Relaxed surfaces of PdAsTe (P213)

Miller indices refer to the conventional cell with roughly a = 6.3 Å. A slab's termination, or an adsorbate's site, needn't be the most stable one. Unless it was free, the lattice is the bulk crystal's, which may come from another functional.

A (100) slab (8 As, 8 Pd and 8 Te atoms), relaxed in RPBE:
24
Lattice="6.457 0 0 0 6.457 0 0 0 25.5384" pbc="T T F"
Te 2.451 0.918 7.088
As 0.92 4.269 7.24
Pd 0.011 0.013 8.006
Pd 3.113 3.423 8.131
Te 5.718 2.572 8.532
As 3.988 5.787 8.595
As 2.432 2.307 10.396
Te 0.823 5.53 10.415
Pd 3.318 6.426 11.088
Pd 0.093 2.997 11.263
As 5.703 0.634 11.914
Te 4.002 3.864 11.927
Te 2.455 0.636 13.612
As 0.754 3.863 13.625
Pd 6.364 6.226 14.276
Pd 3.139 3.197 14.451
Te 5.634 2.301 15.124
As 4.025 5.536 15.142
As 2.469 2.558 16.943
Te 0.739 5.801 17.006
Pd 3.344 0.195 17.407
Pd 6.446 3.242 17.532
As 5.537 1.04 18.298
Te 4.006 4.146 18.451

A (100) slab with O added as an adsorbate (8 As, 1 O, 8 Pd and 8 Te atoms), relaxed in RPBE with the first 16 atoms held:
25
Lattice="6.457 0 0 0 6.457 0 0 0 25.5384" pbc="T T F"
Te 2.451 0.918 5.838
As 0.92 4.269 5.99
Pd 0.011 0.013 6.756
Pd 3.113 3.423 6.881
Te 5.718 2.572 7.282
As 3.988 5.787 7.345
As 2.432 2.307 9.146
Te 0.823 5.53 9.165
Pd 3.318 6.426 9.838
Pd 0.093 2.997 10.013
As 5.703 0.634 10.664
Te 4.002 3.864 10.677
Te 2.455 0.636 12.362
As 0.754 3.863 12.375
Pd 6.364 6.226 13.026
Pd 3.139 3.197 13.201
Te 5.638 2.308 13.857
As 4.022 5.533 13.901
As 2.486 2.543 15.701
Te 0.804 5.729 15.67
Pd 3.334 0.139 16.156
Pd 0.031 3.25 16.296
As 5.515 1.035 17.1
Te 4.043 4.145 17.2
O 5.704 0.696 18.713

A (100) slab with O added as an adsorbate (8 As, 1 O, 8 Pd and 8 Te atoms), relaxed in RPBE with the first 16 atoms held:
25
Lattice="6.457 0 0 0 6.457 0 0 0 25.5384" pbc="T T F"
Te 2.451 0.918 5.838
As 0.92 4.269 5.99
Pd 0.011 0.013 6.756
Pd 3.113 3.423 6.881
Te 5.718 2.572 7.282
As 3.988 5.787 7.345
As 2.432 2.307 9.146
Te 0.823 5.53 9.165
Pd 3.318 6.426 9.838
Pd 0.093 2.997 10.013
As 5.703 0.634 10.664
Te 4.002 3.864 10.677
Te 2.455 0.636 12.362
As 0.754 3.863 12.375
Pd 6.364 6.226 13.026
Pd 3.139 3.197 13.201
Te 5.643 2.31 13.914
As 4.02 5.518 13.902
Te 0.875 5.782 15.647
As 2.562 2.475 15.666
Pd 3.344 0.047 16.2
Pd 0.197 3.244 16.294
Te 4.113 4.036 17.161
As 6.438 1.119 17.52
O 4.76 0.714 17.644

A (100) slab with OH added as an adsorbate (8 As, 1 H, 1 O, 8 Pd and 8 Te atoms), relaxed in RPBE with the first 16 atoms held:
26
Lattice="6.457 0 0 0 6.457 0 0 0 25.5384" pbc="T T F"
Te 2.451 0.918 5.838
As 0.92 4.269 5.99
Pd 0.011 0.013 6.756
Pd 3.113 3.423 6.881
Te 5.718 2.572 7.282
As 3.988 5.787 7.345
As 2.432 2.307 9.146
Te 0.823 5.53 9.165
Pd 3.318 6.426 9.838
Pd 0.093 2.997 10.013
As 5.703 0.634 10.664
Te 4.002 3.864 10.677
Te 2.455 0.636 12.362
As 0.754 3.863 12.375
Pd 6.364 6.226 13.026
Pd 3.139 3.197 13.201
Te 5.638 2.31 13.852
As 4.02 5.527 13.892
As 2.505 2.55 15.738
Te 0.837 5.742 15.733
Pd 3.359 0.153 16.227
Pd 0.079 3.272 16.371
As 5.572 1.052 16.994
Te 4.058 4.135 17.252
O 5.733 0.589 18.771
H 0.026 1.084 19.15
